Relaxed crystal structures

TmCuO2 (P3m1), relaxed in r2SCAN:
{"group": "P3m1", "cell": {"a": 3.37, "c": 5.266}, "sites": [["Tm", "1a", 0, 0, 0], ["Cu", "1b", "1/3", "2/3", 0.4507], ["O", "1b", "1/3", "2/3", 0.8123], ["O", "1c", "2/3", "1/3", 0.226]]}

LaCuTe2 (R-3m), relaxed in r2SCAN:
{"group": "R-3m", "cell": {"a": 4.814, "c": 24.511}, "sites": [["La", "3a", 0, 0, 0], ["Cu", "3b", 0, 0, 0.5], ["Te", "6c", 0, 0, 0.4015]]}

LaCuO2 (P3m1), relaxed in r2SCAN:
{"group": "P3m1", "cell": {"a": 3.699, "c": 5.203}, "sites": [["La", "1a", 0, 0, 0], ["Cu", "1b", "1/3", "2/3", 0.4378], ["O", "1b", "1/3", "2/3", 0.8048], ["O", "1c", "2/3", "1/3", 0.2554]]}

TmCuTe2 (R-3m), relaxed in r2SCAN:
{"group": "R-3m", "cell": {"a": 4.438, "c": 24.364}, "sites": [["Tm", "3a", 0, 0, 0], ["Cu", "3b", 0, 0, 0.5], ["Te", "6c", 0, 0, 0.4007]]}

LaCuTe2 (P3m1), relaxed in r2SCAN:
{"group": "P3m1", "cell": {"a": 4.488, "c": 7.058}, "sites": [["La", "1a", 0, 0, 0], ["Cu", "1b", "1/3", "2/3", 0.371], ["Te", "1b", "1/3", "2/3", 0.7431], ["Te", "1c", "2/3", "1/3", 0.2852]]}
